Relaxed surfaces of BaRu2O6 (P-31m)

Miller indices refer to the conventional cell with roughly a = 5.3 Å, c = 5.5 Å. A slab's termination, or an adsorbate's site, needn't be the most stable one. Unless it was free, the lattice is the bulk crystal's, which may come from another functional.

A (10-11) slab with H added as an adsorbate (Ba6HO36Ru12, net moment 1 μB), relaxed in r2SCAN with the first 28 atoms held:
55
Lattice="2.6239 7.24 0 -10.4956 0 0 0 0 25.0855" pbc="T T F"
O -7.707 2.849 6.43
O -2.459 2.849 6.43
O -6.138 0.417 6.764
O -0.89 0.417 6.764
Ru -7.722 1.39 7.344
Ru -2.474 1.39 7.344
O -6.112 7.033 7.417
O -0.864 7.033 7.417
Ba -5.193 4.384 7.884
Ba 0.055 4.384 7.884
Ru -5.128 0.365 8.346
Ru 0.119 0.365 8.346
O -9.412 2.003 8.303
O -4.165 2.003 8.303
O -3.192 5.788 8.826
O 2.055 5.788 8.826
O -6.711 1.454 8.888
O -1.464 1.454 8.888
O -9.842 0.126 10.228
O -4.594 0.126 10.228
O -6.262 4.679 10.201
O -1.015 4.679 10.201
Ru -7.891 5.643 10.694
Ru -2.644 5.643 10.694
O -8.92 4.007 11.035
O -3.672 4.007 11.035
Ba -7.88 1.55 11.272
Ba -2.632 1.55 11.272
O -4.25 6.328 11.529
O 0.991 6.308 11.529
Ru -5.263 4.715 11.902
Ru -0.019 4.671 11.901
O -0.666 2.938 12.382
O -5.969 2.986 12.431
O -1.652 5.623 12.396
O -6.911 5.662 12.383
O -8.979 1.636 13.688
O -3.72 1.813 13.7
O 0.591 4.519 13.76
O -4.734 4.627 13.754
Ru -5.401 2.749 14.224
O -1.053 1.031 14.345
Ru -0.072 2.709 14.254
O -6.229 1.025 14.438
Ba -7.796 5.89 14.737
Ba -2.659 5.875 14.746
Ru -2.698 1.716 15.215
Ru -7.971 1.67 15.252
O -1.667 3.295 15.256
O -6.948 3.235 15.39
O 0.928 2.656 15.827
O -4.323 2.814 15.972
O -8.113 0.21 16.172
O -3.02 0.33 16.204
H -4.775 2.421 16.727

A (10-11) slab with H added as an adsorbate (Ba6HO36Ru12, net moment 1 μB), relaxed in r2SCAN with the first 28 atoms held:
55
Lattice="2.6239 7.24 0 -10.4956 0 0 0 0 25.0855" pbc="T T F"
O -7.707 2.849 6.43
O -2.459 2.849 6.43
O -6.138 0.417 6.764
O -0.89 0.417 6.764
Ru -7.722 1.39 7.344
Ru -2.474 1.39 7.344
O -6.112 7.033 7.417
O -0.864 7.033 7.417
Ba -5.193 4.384 7.884
Ba 0.055 4.384 7.884
Ru -5.128 0.365 8.346
Ru 0.119 0.365 8.346
O -9.412 2.003 8.303
O -4.165 2.003 8.303
O -3.192 5.788 8.826
O 2.055 5.788 8.826
O -6.711 1.454 8.888
O -1.464 1.454 8.888
O -9.842 0.126 10.228
O -4.594 0.126 10.228
O -6.262 4.679 10.201
O -1.015 4.679 10.201
Ru -7.891 5.643 10.694
Ru -2.644 5.643 10.694
O -8.92 4.007 11.035
O -3.672 4.007 11.035
Ba -7.88 1.55 11.272
Ba -2.632 1.55 11.272
O 1.015 6.331 11.547
O -4.249 6.309 11.565
Ru -5.271 4.651 11.891
Ru -0.02 4.68 11.915
O -5.898 2.897 12.406
O -6.889 5.616 12.374
O -1.642 5.671 12.383
O -0.714 3.001 12.474
O -9.103 1.6 13.572
O -4.651 4.561 13.726
O 0.595 4.593 13.74
O -3.842 1.608 13.891
Ru -5.413 2.832 14.336
Ru -0.008 2.8 14.356
O -1.085 1.238 14.515
Ba -2.701 6.023 14.649
Ba -7.921 6.089 14.657
O -6.469 1.219 14.798
O -7.076 3.578 14.936
Ru -8.214 2.015 15.123
O -1.711 3.506 15.177
Ru -2.756 1.96 15.368
O -4.391 2.961 15.885
O 0.859 3.061 16.03
O -8.878 0.441 16.144
O -2.754 0.776 16.592
H -9.485 0.843 16.784
